Relaxed structures: C2/c Ta2O5(100) on Cm ScAl3N4(010) [wurtzite (11-20)]

2 cells of Ta2O5(100) on 1 of ScAl3N4(010), with [001] along [001]; the film is strained by +4.5% and +1.5% in the plane and −1.7% along its normal. The learned potential PET-MAD placed the film on the substrate, for up to three pairs of terminations. DFT then relaxed up to 6 Å on each side of the interface, with the rest of the substrate held and the rest of the film rigid, and the same atoms of each slab alone.

The strained slab of C2/c Ta2O5(100) alone (60 O and 24 Ta atoms), relaxed in r2SCAN+rVV10:
84
Lattice="5.592 0 0 0.0003 10.1111 0 0 0 30.24" pbc="T T F"
O 1.242 0.801 6.51
O 4.036 0.773 6.51
O 4.036 5.828 6.51
O 1.242 5.857 6.51
O 1.214 3.329 7.141
O 4.011 3.301 7.143
O 1.214 8.385 7.144
O 4.01 8.356 7.141
Ta 5.424 1.952 7.189
Ta 2.628 4.674 7.192
Ta 5.424 7.007 7.19
Ta 2.628 9.729 7.192
O 2.663 0.132 9.008
O 5.459 1.435 9.003
O 2.662 5.188 9.007
O 5.458 6.49 9.004
O 1.713 3.053 10.392
O 4.508 3.566 10.386
O 1.713 8.109 10.392
O 4.508 8.622 10.386
Ta 0.222 2.062 10.761
Ta 3.02 4.558 10.764
Ta 0.222 7.118 10.762
Ta 3.02 9.614 10.764
O 1.158 0.441 11.502
O 3.958 1.119 11.506
O 1.158 5.496 11.502
O 3.958 6.175 11.506
O 0.042 2.967 12.639
O 2.848 3.647 12.646
O 0.042 8.023 12.639
O 2.848 8.702 12.646
Ta 3.781 2.041 13.391
Ta 0.976 4.593 13.388
Ta 3.781 7.097 13.391
Ta 0.976 9.649 13.388
O 5.084 0.517 13.778
O 2.291 1.039 13.771
O 5.084 5.573 13.778
O 2.292 6.094 13.771
O 4.22 2.713 15.124
O 1.382 3.9 15.126
O 4.22 7.769 15.124
O 1.382 8.955 15.126
O 3.321 0.515 16.478
O 0.528 1.042 16.469
O 3.321 5.57 16.478
O 0.528 6.098 16.469
Ta 4.635 2.018 16.858
Ta 1.828 4.573 16.856
Ta 4.635 7.074 16.858
Ta 1.828 9.628 16.856
O 2.758 2.963 17.604
O 5.566 3.643 17.609
O 2.758 8.019 17.604
O 5.566 8.698 17.609
O 1.65 0.439 18.731
O 4.456 1.119 18.738
O 1.651 5.495 18.731
O 4.456 6.175 18.738
Ta 2.575 2.06 19.475
Ta 5.373 4.549 19.478
Ta 2.575 7.116 19.475
Ta 5.373 9.605 19.478
O 1.093 3.045 19.867
O 3.888 3.564 19.858
O 1.093 8.101 19.867
O 3.888 8.619 19.858
O 0.158 0.115 21.235
O 2.953 1.431 21.231
O 0.159 5.171 21.235
O 2.953 6.487 21.231
Ta 2.981 1.941 23.048
Ta 2.981 6.997 23.048
O 1.604 3.312 23.132
O 4.4 3.28 23.13
Ta 0.184 4.659 23.051
O 4.4 8.336 23.13
O 1.604 8.367 23.132
Ta 0.185 9.714 23.051
O 1.577 0.781 23.733
O 4.371 0.754 23.735
O 1.577 5.836 23.733
O 4.371 5.81 23.735
